Relaxed point defects in YGaO3 (P63cm)

Each is one defect in a periodic cell, named by the atoms that it adds and removes. Nearby atoms may have rearranged, and its site needn't be the most stable one. Unless it was free, the lattice is the bulk crystal's, which may come from another functional.

One O vacancy (Ga18O53Y18, charge +2), loosely relaxed in r2SCAN:
89
Lattice="9.0788 5.2417 0 0 10.4833 0 0 0 11.6222" pbc="T T T"
Y 3.022 5.257 0.015
Y 0.014 10.478 0.016
Y 6.044 10.475 0.015
Y 0.001 3.5 0.146
Y 6.054 3.495 0.405
Y 0.01 7 0.486
Y 6.04 6.992 0.488
Y 3.026 8.736 0.467
Y 3.033 12.221 0.488
O 4.88 5.203 1.285
O 2.097 6.85 1.33
O 5.126 8.876 1.329
O 1.859 10.486 1.329
O 5.161 12.108 1.286
O 8.12 14.14 1.286
O 1.905 3.619 1.405
O 8.236 7.027 1.402
O 8.019 10.327 1.405
O 6.053 3.494 2.978
O 6.004 6.922 2.961
O 3.026 8.736 2.993
O 3.11 12.222 2.961
O 9.046 12.308 2.962
Ga 2.345 3.494 3.181
Ga 5.065 5.213 3.187
Ga 7.908 6.707 3.178
Ga 2.029 7.013 3.191
Ga 5.019 8.736 3.19
Ga 2.034 10.464 3.19
Ga 7.908 10.768 3.181
Ga 5.06 12.262 3.188
Ga 8.036 13.978 3.188
O 3.11 5.252 3.436
O 6.004 10.551 3.437
O 9.047 15.65 3.435
O 1.871 3.362 4.948
O 8.029 7.186 4.945
O 8.26 10.423 4.948
O 1.933 7.106 5.045
O 4.986 8.605 5.045
O 2.162 10.501 5.045
O 5.226 5.236 5.075
O 4.959 12.393 5.075
O 7.975 13.825 5.075
Y 3.039 5.25 5.826
Y 0.002 10.471 5.825
Y 6.041 10.491 5.827
Y 0.001 3.495 6.273
Y 6.054 3.496 6.312
Y 0.004 6.994 6.285
Y 6.049 6.99 6.283
Y 3.027 8.738 6.274
Y 3.029 12.226 6.285
O 0.914 1.633 7.096
O 3.935 3.633 7.112
O 1.157 5.217 7.096
O 7.234 5.262 7.112
O 3.955 6.861 7.097
O 0.939 8.873 7.097
O 7.01 8.878 7.096
O 4.188 10.478 7.098
O 6.993 12.074 7.112
O 6.054 3.496 8.832
O 0.012 7 8.773
O 6.039 6.995 8.773
O 3.027 8.737 8.803
O 3.031 12.217 8.774
O 0.001 3.496 8.913
Ga 1.029 1.723 8.98
Ga 4.023 3.49 9.002
Ga 1.023 5.273 8.98
Ga 7.064 5.256 9.001
Ga 4.036 6.994 8.999
Ga 1.014 8.732 8.999
Ga 7.029 8.735 8.98
Ga 4.03 10.481 9
Ga 7.073 12.222 9.002
O 3.029 5.253 9.24
O 0.01 10.479 9.241
O 6.042 10.481 9.241
O 1.139 1.826 10.861
O 4.054 3.36 10.886
O 0.877 5.316 10.859
O 6.934 5.295 10.886
O 4.114 7.114 10.89
O 1.078 8.608 10.89
O 7.064 8.586 10.86
O 3.889 10.49 10.892
O 7.171 12.316 10.886

One O vacancy (Ga18O53Y18, charge +1, atomic moments summing to 0.6 μB), loosely relaxed in r2SCAN:
89
Lattice="9.0788 5.2417 0 0 10.4833 0 0 0 11.6222" pbc="T T T"
Y 3.031 5.255 0.016
Y 0.01 10.477 0.017
Y 6.04 10.48 0.016
Y 0 3.493 0.142
Y 6.053 3.497 0.431
Y 0.006 6.995 0.495
Y 6.049 6.99 0.496
Y 3.027 8.738 0.471
Y 3.029 12.225 0.496
O 1.952 3.624 1.323
O 4.885 5.216 1.291
O 2.1 6.854 1.321
O 8.214 6.98 1.322
O 5.123 8.876 1.321
O 7.992 10.363 1.321
O 1.859 10.483 1.322
O 5.149 12.107 1.291
O 8.128 14.13 1.291
O 6.054 3.495 2.984
O 6.038 6.943 2.969
O 3.027 8.736 2.995
O 3.077 12.243 2.966
O 9.045 12.268 2.968
Ga 2.147 3.494 3.175
Ga 5.06 5.224 3.19
Ga 8.008 6.884 3.178
Ga 2.02 6.997 3.19
Ga 5.038 8.736 3.191
Ga 2.023 10.48 3.191
Ga 8.007 10.595 3.173
Ga 5.054 12.253 3.189
Ga 8.049 13.977 3.189
O 3.075 5.232 3.428
O 6.039 10.533 3.428
O 9.047 15.69 3.428
O 1.91 3.36 5.02
O 8.007 7.15 5.026
O 8.243 10.458 5.019
O 5.213 5.238 5.074
O 1.932 7.109 5.052
O 4.985 8.604 5.053
O 2.164 10.5 5.053
O 4.964 12.38 5.073
O 7.983 13.835 5.074
Y 3.035 5.245 5.815
Y 6.048 10.49 5.814
Y 9.077 15.718 5.815
Y 0.001 3.496 6.276
Y 6.053 3.495 6.3
Y 0.001 6.997 6.284
Y 6.046 6.986 6.285
Y 3.027 8.736 6.272
Y 3.034 12.228 6.284
O 0.918 1.628 7.107
O 3.947 3.636 7.114
O 1.16 5.224 7.107
O 7.228 5.249 7.115
O 3.947 6.858 7.104
O 0.94 8.879 7.103
O 7.003 8.878 7.106
O 4.193 10.474 7.102
O 6.985 12.084 7.114
O 6.053 3.495 8.822
O 0.005 7.004 8.772
O 6.04 6.988 8.772
O 3.027 8.737 8.801
O 3.038 12.221 8.772
O 0.001 3.497 8.917
Ga 1.033 1.717 8.98
Ga 4.031 3.49 9.002
Ga 7.06 5.248 9.002
Ga 1.027 5.278 8.98
Ga 4.037 6.994 9.001
Ga 1.013 8.733 9
Ga 7.023 8.736 8.98
Ga 4.03 10.482 9
Ga 7.068 12.229 9.002
O 3.036 5.249 9.245
O 0.003 10.475 9.244
O 6.042 10.49 9.244
O 1.144 1.818 10.85
O 7.055 8.588 10.85
O 4.075 3.358 10.884
O 0.882 5.322 10.85
O 6.923 5.277 10.883
O 4.117 7.119 10.887
O 1.081 8.602 10.886
O 3.883 10.49 10.886
O 7.162 12.333 10.884

One Y vacancy (Ga18O54Y17, charge -3), loosely relaxed in r2SCAN:
89
Lattice="9.0788 5.2417 0 0 10.4833 0 0 0 11.6222" pbc="T T T"
Y 2.962 5.2 0.003
Y 9.073 5.321 0.004
Y 6.123 10.451 0.002
Y 3.027 8.739 0.431
Y 2.941 1.791 0.489
Y 6.052 3.497 0.486
Y 0.007 6.898 0.488
Y 6.13 7.045 0.488
O 4.908 5.27 1.299
O 2.121 6.872 1.313
O 5.096 8.887 1.314
O 1.863 10.456 1.314
O 5.09 12.102 1.299
O 8.16 14.086 1.3
O 2.253 3.664 1.384
O 8.099 6.708 1.382
O 7.808 10.607 1.384
O 6.052 3.496 2.994
O 0.057 7.004 3.037
O 6.013 7.034 3.037
O 3.026 8.737 3.019
O 3.009 12.176 3.037
Ga 1.979 3.494 3.172
Ga 5.043 5.271 3.171
Ga 2.03 7.007 3.199
Ga 8.087 7.026 3.171
Ga 5.023 8.741 3.2
Ga 2.025 10.466 3.199
Ga 8.092 10.453 3.173
Ga 5.02 12.218 3.171
Ga 8.094 13.967 3.172
O 0 3.496 3.252
O 3.038 5.301 3.481
O 0.044 10.445 3.48
O 5.995 10.467 3.481
O 2.002 3.369 5.068
O 5.202 5.245 5.057
O 1.944 7.145 5.094
O 7.968 7.069 5.067
O 4.948 8.599 5.094
O 2.186 10.473 5.094
O 8.188 10.537 5.068
O 4.964 12.37 5.056
O 7.991 13.842 5.057
Y 3.034 5.254 5.815
Y 0.004 10.474 5.813
Y 6.04 10.488 5.815
Y 0 3.497 6.164
Y 6.052 3.497 6.25
Y 6.048 6.98 6.277
Y 3.026 8.739 6.314
Y 3.039 12.235 6.277
Y 9.072 12.243 6.278
O 0.928 1.628 7.084
O 3.977 3.643 7.081
O 1.153 5.234 7.085
O 7.216 5.221 7.08
O 3.945 6.853 7.11
O 0.934 8.887 7.11
O 6.998 8.868 7.085
O 4.201 10.477 7.11
O 6.964 12.111 7.081
O 0.001 3.497 8.738
O 6.041 6.944 8.708
O 3.074 12.246 8.709
O 9.045 12.268 8.709
O 6.053 3.498 8.756
O 3.027 8.74 8.784
Ga 1.003 1.766 8.975
Ga 4.052 3.488 8.984
Ga 0.997 5.232 8.977
Ga 7.045 5.234 8.984
Ga 4.047 6.971 9.006
Ga 0.985 8.739 9.006
Ga 7.079 8.734 8.976
Ga 4.048 10.507 9.006
Ga 7.061 12.252 8.984
O 3.072 5.207 9.188
O 9.021 5.224 9.188
O 6.063 10.545 9.188
O 1.22 1.714 10.773
O 0.932 5.444 10.775
O 6.926 8.572 10.774
O 4.126 3.348 10.855
O 6.886 5.241 10.855
O 4.1 7.097 10.866
O 1.068 8.628 10.865
O 3.91 10.489 10.866
O 7.145 12.387 10.855

One Y vacancy (Ga18O54Y17, charge -2, atomic moments summing to 0.8 μB), loosely relaxed in r2SCAN:
89
Lattice="9.0788 5.2417 0 0 10.4833 0 0 0 11.6222" pbc="T T T"
Y 3.026 8.739 0.437
Y 2.956 1.782 0.484
Y 6.052 3.497 0.48
Y 0.007 6.916 0.484
Y 6.115 7.033 0.487
O 4.897 5.261 1.3
O 2.116 6.871 1.315
O 5.099 8.884 1.315
O 1.864 10.46 1.315
O 5.101 12.099 1.301
O 8.158 14.099 1.301
O 2.217 3.667 1.37
O 8.119 6.737 1.369
O 7.822 10.575 1.369
O 6.052 3.496 2.994
O 0.036 6.996 3.021
O 6.029 7.018 3.023
O 3.026 8.737 3.018
O 3.013 12.198 3.022
O 0.001 3.496 3.171
Ga 1.995 3.493 3.178
Ga 5.044 5.261 3.174
Ga 2.026 7.003 3.196
Ga 8.079 7.013 3.177
Ga 5.029 8.739 3.196
Ga 2.024 10.472 3.196
Ga 8.085 10.467 3.177
Ga 5.029 12.225 3.174
Ga 8.084 13.971 3.174
O 3.034 5.28 3.471
O 0.029 10.459 3.471
O 6.016 10.474 3.47
O 1.969 3.367 5.065
O 5.201 5.247 5.057
O 1.941 7.136 5.084
O 7.983 7.099 5.064
O 4.957 8.6 5.084
O 2.181 10.48 5.085
O 8.207 10.509 5.064
O 4.963 12.369 5.057
O 7.993 13.843 5.057
Y 3.032 5.252 5.815
Y 0.004 10.477 5.815
Y 6.043 10.487 5.814
Y 0 3.497 6.22
Y 6.052 3.497 6.257
Y 6.048 6.983 6.277
Y 3.027 8.739 6.3
Y 3.038 12.233 6.279
Y 9.074 12.242 6.278
O 0.929 1.625 7.093
O 3.97 3.64 7.084
O 1.157 5.236 7.093
O 7.217 5.229 7.084
O 3.947 6.854 7.109
O 0.935 8.884 7.108
O 6.994 8.871 7.093
O 4.199 10.477 7.108
O 6.97 12.106 7.084
O 6.043 6.956 8.724
O 3.066 12.243 8.722
O 9.051 12.261 8.723
O 0 3.498 8.762
O 6.053 3.497 8.764
O 3.027 8.739 8.783
Ga 1.004 1.763 8.978
Ga 4.048 3.489 8.986
Ga 0.999 5.234 8.979
Ga 7.048 5.237 8.986
Ga 4.043 6.978 9.005
Ga 0.993 8.738 9.003
Ga 7.076 8.736 8.978
Ga 4.042 10.5 9.004
Ga 7.061 12.248 8.986
O 3.062 5.214 9.196
O 9.033 5.23 9.196
O 6.063 10.532 9.197
O 1.218 1.725 10.785
O 0.924 5.436 10.788
O 6.939 8.568 10.788
O 4.12 3.352 10.859
O 6.892 5.243 10.859
O 4.105 7.102 10.868
O 1.07 8.623 10.866
O 3.904 10.489 10.866
O 7.143 12.38 10.859
Y 0.001 0.067 11.619
Y 2.971 5.214 11.619
Y 6.105 10.454 11.619

One Ga vacancy (Ga17O54Y18, charge -3), loosely relaxed in r2SCAN:
89
Lattice="9.0788 5.2417 0 0 10.4833 0 0 0 11.6222" pbc="T T T"
Y 0.055 10.483 0.052
Y 6.043 3.492 0.456
Y 6.044 6.993 0.457
Y 9.072 8.735 0.473
Y 9.072 12.233 0.472
Y 3.007 8.77 0.616
Y 3.008 12.197 0.615
O 1.87 10.483 1.154
O 2.041 3.696 1.263
O 4.869 5.242 1.288
O 2.04 6.786 1.262
O 8.124 6.881 1.27
O 5.203 8.897 1.276
O 7.91 10.484 1.288
O 5.202 12.071 1.276
O 8.123 14.085 1.27
O 3.225 2.092 2.919
O 3.228 8.387 2.917
O 6.043 3.508 2.97
O 6.045 6.973 2.969
O 9.068 8.741 2.974
O 9.069 12.225 2.975
Ga 2.043 3.516 3.178
Ga 5.051 5.242 3.184
Ga 2.044 6.967 3.177
Ga 8.028 6.977 3.186
Ga 5.05 8.693 3.182
Ga 8.077 10.484 3.183
Ga 5.048 12.274 3.181
Ga 8.027 13.99 3.187
O 3.043 5.241 3.444
O 6.067 10.483 3.44
O 8.649 5.242 3.487
O 1.918 3.398 5.076
O 5.21 5.242 5.068
O 1.919 7.086 5.075
O 7.972 7.21 5.084
O 5.012 8.598 5.083
O 8.232 10.484 5.067
O 5.013 12.369 5.083
O 7.972 13.758 5.085
O 2.156 10.483 5.251
Y 0.038 10.484 5.695
Y 3.034 5.242 5.822
Y 6.059 10.483 5.798
Y 3.004 8.775 6.21
Y 3.004 12.193 6.209
Y 0.003 3.495 6.287
Y 0.004 6.988 6.286
Y 6.068 6.993 6.296
Y 6.067 13.974 6.296
O 0.901 1.631 7.124
O 3.964 3.639 7.12
O 1.182 5.241 7.121
O 7.241 5.241 7.114
O 3.964 6.844 7.12
O 0.901 8.852 7.123
O 6.981 8.887 7.123
O 4.237 10.484 7.125
O 6.981 12.08 7.123
O 6.059 6.995 8.785
O 3.022 8.747 8.77
O 9.071 8.751 8.785
O 3.022 12.222 8.77
O 9.071 12.215 8.784
O 6.058 13.972 8.785
Ga 1.017 1.749 8.999
Ga 4.027 3.47 8.997
Ga 0.996 5.241 8.993
Ga 7.076 5.241 8.996
Ga 4.027 7.014 8.997
Ga 1.016 8.732 8.999
Ga 7.068 8.737 8.994
Ga 4.025 10.484 9
Ga 7.069 12.229 8.994
O 3.017 5.242 9.242
O 6.075 10.484 9.241
O 0.01 10.483 9.268
O 0.825 5.242 10.848
O 1.087 1.922 10.859
O 4.103 3.345 10.867
O 6.885 5.242 10.858
O 4.103 7.138 10.867
O 1.088 8.561 10.859
O 7.14 8.59 10.853
O 3.909 10.483 10.865
O 7.14 12.377 10.853
Y 3.005 5.241 11.599
Y 6.051 10.484 11.601

One Ga vacancy (Ga17O54Y18, charge -2, atomic moments summing to 0.9 μB), loosely relaxed in r2SCAN:
89
Lattice="9.0788 5.2417 0 0 10.4833 0 0 0 11.6222" pbc="T T T"
Y 0.015 10.483 0.034
Y 6.044 3.492 0.46
Y 6.045 6.993 0.46
Y 9.073 8.736 0.467
Y 9.073 12.231 0.466
Y 3.026 8.741 0.597
Y 3.025 12.224 0.597
O 1.864 10.482 1.193
O 2.047 3.689 1.269
O 4.873 5.242 1.291
O 2.046 6.793 1.267
O 8.13 6.879 1.271
O 5.195 8.896 1.28
O 7.91 10.484 1.288
O 5.192 12.074 1.28
O 8.129 14.088 1.271
O 3.201 2.055 2.919
O 3.208 8.421 2.917
O 6.044 3.502 2.972
O 6.046 6.979 2.972
O 9.069 8.742 2.975
O 9.07 12.224 2.976
Ga 2.03 3.516 3.181
Ga 5.049 5.242 3.183
Ga 2.031 6.965 3.179
Ga 8.031 6.987 3.183
Ga 5.056 8.703 3.183
Ga 8.077 10.484 3.184
Ga 5.054 12.263 3.183
Ga 8.03 13.98 3.183
O 3.035 5.24 3.442
O 6.067 10.483 3.442
O 8.684 5.242 3.478
O 1.922 3.388 5.076
O 5.208 5.242 5.065
O 1.924 7.096 5.074
O 7.975 7.199 5.081
O 5.002 8.601 5.08
O 8.233 10.484 5.069
O 5.002 12.366 5.08
O 7.975 13.77 5.081
O 2.163 10.484 5.201
Y 0.014 10.484 5.701
Y 3.032 5.242 5.816
Y 6.058 10.483 5.805
Y 3.02 8.747 6.234
Y 3.02 12.22 6.235
Y 0.003 3.493 6.288
Y 0.005 6.991 6.286
Y 6.066 6.993 6.291
Y 6.065 13.974 6.291
O 0.917 1.611 7.115
O 3.961 3.636 7.116
O 1.179 5.242 7.121
O 7.242 5.241 7.107
O 3.96 6.847 7.116
O 0.918 8.873 7.114
O 6.981 8.885 7.125
O 4.213 10.484 7.12
O 6.982 12.082 7.124
O -0.001 6.988 8.785
O 6.056 6.989 8.784
O 3.026 8.741 8.773
O 9.078 8.738 8.785
O 3.026 12.227 8.773
O 6.056 13.978 8.785
Ga 1.019 1.746 9
Ga 4.032 3.478 8.998
Ga 0.999 5.241 8.992
Ga 7.072 5.241 8.991
Ga 4.031 7.006 8.998
Ga 1.019 8.736 8.999
Ga 7.066 8.734 8.995
Ga 4.022 10.484 9.004
Ga 7.066 12.233 8.995
O 3.023 5.243 9.241
O 6.059 10.485 9.242
O 0.006 10.483 9.262
O 0.831 5.242 10.848
O 1.098 1.897 10.869
O 4.104 3.347 10.869
O 6.891 5.242 10.859
O 4.105 7.136 10.87
O 1.099 8.587 10.868
O 7.14 8.593 10.854
O 3.883 10.484 10.877
O 7.14 12.375 10.854
Y 3.01 5.241 11.604
Y 6.05 10.484 11.604

One interstitial O atom (Ga18O55Y18, charge -2), loosely relaxed in r2SCAN:
91
Lattice="9.0788 5.2417 0 0 10.4833 0 0 0 11.6222" pbc="T T T"
Y 6.034 10.497 0.044
Y 0.006 0.013 0.052
Y 9.064 8.758 0.45
Y 9.064 12.237 0.45
Y 3.003 1.789 0.544
Y 6.037 3.501 0.522
Y 6.04 7.009 0.526
Y 3.003 8.722 0.546
O 2.039 3.734 1.233
O 2.039 6.78 1.234
O 7.962 10.498 1.245
O 4.852 5.254 1.299
O 8.153 6.885 1.296
O 5.116 8.885 1.326
O 5.114 12.107 1.322
O 8.148 14.109 1.299
O 1.866 10.496 1.368
O 2.892 2.005 2.928
O 2.897 8.507 2.932
O 0.005 3.511 2.976
O 6.049 3.529 2.971
O 0.003 6.999 2.98
O 6.062 6.966 2.971
Ga 1.965 3.581 3.177
Ga 5.066 5.256 3.197
Ga 1.965 6.932 3.178
Ga 8.037 6.986 3.204
Ga 4.961 8.895 3.223
Ga 2.251 10.495 3.237
Ga 8.196 10.495 3.2
Ga 4.951 12.111 3.22
Ga 8.03 14.005 3.205
O 3.007 5.256 3.444
O 8.949 5.253 3.451
O 6.391 10.49 3.45
O 4.078 10.501 3.573
O 1.91 3.414 5.101
O 5.193 5.254 5.085
O 1.909 7.096 5.102
O 7.98 7.171 5.093
O 5.009 8.524 5.091
O 2.023 10.497 5.118
O 8.347 10.497 5.135
O 5.009 12.469 5.092
O 7.976 13.823 5.093
Y 6.056 10.496 5.716
Y 3.023 5.256 5.825
Y 9.031 5.255 5.8
Y 3.019 1.753 6.23
Y 3.017 8.757 6.229
Y 6.046 3.502 6.314
Y 6.047 7.008 6.309
Y 9.076 8.752 6.319
Y 9.077 12.241 6.32
O 0.931 1.613 7.133
O 3.938 3.633 7.13
O 3.94 6.876 7.131
O 0.928 8.897 7.135
O 6.961 8.914 7.131
O 4.19 10.497 7.087
O 6.961 12.079 7.132
O 1.187 5.254 7.162
O 7.214 5.255 7.151
O 6.045 3.508 8.805
O 6.044 7.001 8.805
O 9.062 8.728 8.813
O 3.026 8.762 8.788
O 3.029 12.231 8.788
O 9.063 12.258 8.813
Ga 1.013 1.747 9.008
Ga 4.035 3.487 9.007
Ga 1.002 5.25 9.003
Ga 7.05 5.256 9.03
Ga 4.033 7.023 9.009
Ga 1.009 8.757 9.008
Ga 7.042 8.75 9.007
Ga 4.02 10.495 9.003
Ga 7.045 12.24 9.009
O 3.05 5.254 9.252
O 9.066 5.255 9.279
O 6.028 10.498 9.276
O 0.837 5.255 10.832
O 1.096 1.878 10.881
O 4.113 3.349 10.879
O 6.898 5.255 10.901
O 4.115 7.162 10.88
O 1.096 8.631 10.881
O 7.103 8.608 10.875
O 3.85 10.496 10.896
O 7.104 12.386 10.877
Y 3.018 5.256 11.598

One interstitial O atom (Ga18O55Y18, charge -1, atomic moments summing to 0.9 μB), loosely relaxed in r2SCAN:
91
Lattice="9.0788 5.2417 0 0 10.4833 0 0 0 11.6222" pbc="T T T"
Y 0.006 0.014 0.046
Y 6.026 10.497 0.041
Y 9.063 8.753 0.45
Y 3.007 1.787 0.512
Y 6.041 3.508 0.503
Y 6.042 7.004 0.504
Y 3.007 8.723 0.512
Y 9.062 12.241 0.451
O 2.05 3.71 1.253
O 4.856 5.256 1.302
O 2.049 6.801 1.254
O 8.145 6.88 1.305
O 5.109 8.877 1.331
O 1.888 10.497 1.348
O 7.935 10.497 1.281
O 5.11 12.117 1.333
O 8.143 14.116 1.305
O 2.901 1.953 2.949
O 0.005 3.512 2.976
O 6.039 3.532 2.976
O 0.002 7.001 2.978
O 6.042 6.979 2.977
O 2.907 8.557 2.951
Ga 1.965 3.565 3.183
Ga 5.048 5.257 3.198
Ga 1.964 6.949 3.185
Ga 8.053 6.989 3.2
Ga 4.938 8.742 3.224
Ga 2.223 10.494 3.207
Ga 8.197 10.496 3.185
Ga 4.928 12.265 3.222
Ga 8.05 14.007 3.201
O 3.002 5.256 3.442
O 9.015 5.256 3.439
O 6.337 10.476 3.508
O 4.244 10.503 3.566
O 1.909 3.405 5.095
O 5.188 5.256 5.082
O 1.908 7.105 5.096
O 7.98 7.156 5.079
O 4.981 8.509 5.102
O 2.116 10.497 5.078
O 8.293 10.498 5.093
O 4.985 12.486 5.1
O 7.98 13.84 5.08
Y 3.014 5.255 5.826
Y 9.064 5.256 5.789
Y 6.025 10.497 5.752
Y 3.019 1.772 6.27
Y 6.051 3.515 6.317
Y 6.05 6.997 6.316
Y 3.017 8.737 6.27
Y 9.067 8.75 6.309
Y 9.067 12.243 6.31
O 0.924 1.613 7.122
O 3.942 3.648 7.136
O 1.162 5.254 7.146
O 7.239 5.256 7.14
O 3.94 6.86 7.138
O 0.924 8.896 7.122
O 6.959 8.909 7.126
O 4.179 10.496 7.099
O 6.958 12.084 7.127
O 3.021 1.753 8.793
O 6.05 3.511 8.805
O 6.048 6.997 8.805
O 9.062 8.729 8.809
O 3.021 8.753 8.795
O 9.063 12.258 8.809
Ga 1.008 1.748 9.006
Ga 4.033 3.494 9.01
Ga 0.995 5.25 9.003
Ga 7.06 5.254 9.021
Ga 4.03 7.008 9.012
Ga 7.043 8.75 9.007
Ga 1.007 8.753 9.005
Ga 4.02 10.494 9.005
Ga 7.045 12.241 9.008
O 3.027 5.251 9.257
O 9.077 5.253 9.276
O 6.028 10.497 9.271
O 0.826 5.255 10.847
O 1.088 1.883 10.883
O 4.114 3.359 10.879
O 6.908 5.255 10.895
O 4.113 7.15 10.88
O 1.087 8.626 10.883
O 7.106 8.615 10.88
O 3.854 10.497 10.891
O 7.106 12.378 10.881
Y 3.01 5.255 11.608

One interstitial Y atom (Ga18O54Y19, charge +3), loosely relaxed in r2SCAN:
91
Lattice="9.0788 5.2417 0 0 10.4833 0 0 0 11.6222" pbc="T T T"
Y 6.061 10.485 0.026
Y 3.017 1.824 0.412
Y 0.008 3.509 0.409
Y 6.089 3.533 0.42
Y 6.071 6.961 0.419
Y 2.987 8.683 0.429
Y 9.067 12.208 0.442
O 2.063 3.689 1.249
O 4.841 5.268 1.281
O 2.059 6.794 1.262
O 8.228 6.86 1.277
O 7.924 10.458 1.303
O 8.202 14.109 1.318
O 1.924 10.593 1.409
O 5.15 12.011 1.536
O 5.026 8.899 1.568
O 3.125 2.066 2.939
O 6.125 3.761 2.915
O 6.26 6.781 2.894
O 2.661 8.676 2.901
O 0.033 3.486 2.979
O 9.05 12.201 2.98
Ga 1.438 10.066 3.107
Ga 1.979 3.585 3.165
Ga 4.981 5.353 3.168
Ga 1.945 6.92 3.174
Ga 8.203 6.985 3.161
Y 4.055 10.459 3.211
Ga 8.184 10.461 3.21
Ga 4.932 12.946 3.179
Ga 8.003 13.862 3.198
Ga 5.738 8.44 3.276
O 3.01 5.273 3.433
O 8.808 5.171 3.506
O 6.308 10.197 3.537
O 2.228 10.517 4.791
O 4.855 8.62 4.896
O 4.974 12.225 4.879
O 5.173 5.249 5.04
O 7.96 7.169 5.032
O 1.942 3.383 5.063
O 1.915 7.118 5.069
O 8.319 10.49 5.113
O 7.948 13.782 5.07
Y 3.007 5.251 5.834
Y 9.017 5.244 5.867
Y 6.145 10.472 5.893
Y 3.006 1.758 6.279
Y 0.021 3.494 6.298
Y 6.057 3.496 6.319
Y 0.01 6.988 6.317
Y 6.037 6.966 6.326
Y 3.004 8.714 6.295
O 0.948 1.572 7.084
O 3.97 3.592 7.082
O 1.179 5.238 7.147
O 7.197 5.239 7.093
O 3.96 6.883 7.106
O 6.967 8.837 7.109
O 0.939 8.92 7.09
O 4.182 10.48 7.063
O 6.956 12.103 7.119
O 6.066 3.514 8.796
O 6.06 6.966 8.806
O 3.022 8.744 8.799
O 9.058 8.704 8.798
O 3.039 12.226 8.79
O 9.061 12.267 8.795
Ga 1.016 1.745 8.981
Ga 4.049 3.486 8.989
Ga 1.003 5.241 8.995
Ga 7.056 5.241 9.001
Ga 4.041 6.997 9.001
Ga 1.006 8.743 8.993
Ga 7.056 8.725 9.008
Ga 4.032 10.481 8.999
Ga 7.055 12.235 9.009
O 3.069 5.238 9.23
O 9.056 5.246 9.222
O 6.046 10.479 9.236
O 0.84 5.253 10.832
O 1.113 1.863 10.854
O 4.164 3.35 10.877
O 6.925 5.245 10.893
O 4.138 7.16 10.882
O 1.086 8.627 10.879
O 7.081 8.609 10.896
O 3.893 10.482 10.918
O 7.087 12.355 10.894
Y 0.017 0.015 11.586
Y 3.017 5.249 11.589

One interstitial Ga atom (Ga19O54Y18, charge +3), loosely relaxed in r2SCAN:
91
Lattice="9.0788 5.2417 0 0 10.4833 0 0 0 11.6222" pbc="T T T"
Y 9.048 5.243 0.029
Y 3.043 5.243 0.062
Y 0.001 3.497 0.491
Y 0 6.986 0.491
Y 6.064 6.99 0.483
Y 6.065 13.977 0.484
O 2.136 10.485 1.206
O 2.175 3.466 1.26
O 4.92 5.242 1.322
O 8.157 6.852 1.32
O 2.175 7.019 1.262
O 4.965 9.013 1.303
O 7.877 10.483 1.299
O 4.964 11.953 1.304
O 8.159 14.115 1.32
Ga 3.909 10.483 1.914
O 0.021 3.517 2.944
O 0.021 6.963 2.944
O 6.056 7.03 2.94
O 6.056 13.934 2.939
Ga 2.013 3.501 3.121
Ga 2.011 6.98 3.122
O 3.154 9.002 3.131
O 3.152 11.968 3.132
Ga 5.032 5.241 3.182
Ga 8.083 7.024 3.189
Ga 8.083 10.483 3.176
Ga 8.083 13.941 3.189
O 3.003 5.241 3.347
Ga 5.135 8.644 3.301
Ga 1.862 10.484 3.328
Ga 5.135 12.322 3.3
O 9.07 5.241 3.394
O 5.996 10.482 3.425
O 1.972 3.337 4.969
O 5.202 5.242 5.026
O 1.972 7.149 4.968
O 7.995 7.119 5.043
O 8.208 10.484 5.033
O 7.995 13.849 5.042
O 5.026 8.584 5.134
O 5.026 12.382 5.134
O 2.072 10.484 5.166
Y 3.025 5.242 5.773
Y 9.043 5.242 5.871
Y 6.078 10.484 5.869
Y 3.024 1.753 6.205
Y 0.016 3.507 6.249
Y 0.015 6.979 6.249
Y 3.024 8.731 6.207
Y 6.064 3.504 6.315
Y 6.064 6.979 6.315
O 0.961 1.646 7.099
O 3.931 3.622 7.089
O 1.185 5.243 7.072
O 7.219 5.241 7.126
O 3.932 6.86 7.089
O 0.96 8.84 7.099
O 7.018 8.855 7.098
O 4.144 10.484 7.095
O 7.019 12.112 7.098
O 0.001 3.524 8.782
O 6.065 3.509 8.778
O 0.002 6.963 8.782
O 6.066 6.977 8.778
Ga 0.932 1.764 8.945
Ga 4.061 3.565 8.946
Ga 4.062 6.919 8.945
Ga 0.931 8.724 8.946
Ga 4.086 10.485 8.928
O 3.026 1.776 9.004
Ga 1.01 5.243 8.987
Ga 7.054 5.242 9.017
O 3.026 8.71 9.002
Ga 7.096 8.713 8.974
Ga 7.096 12.255 8.974
O 3.007 5.243 9.245
O 9.056 5.244 9.221
O 6.102 10.485 9.171
O 0.932 1.887 10.824
O 4.211 3.49 10.833
O 4.211 6.994 10.832
O 0.933 8.599 10.824
O 4.013 10.484 10.808
O 0.885 5.242 10.907
O 6.916 5.243 10.914
O 7.137 8.585 10.87
O 7.137 12.383 10.87
Y 2.984 1.834 11.489
Y 2.985 8.65 11.489
Y 6.165 10.483 11.488
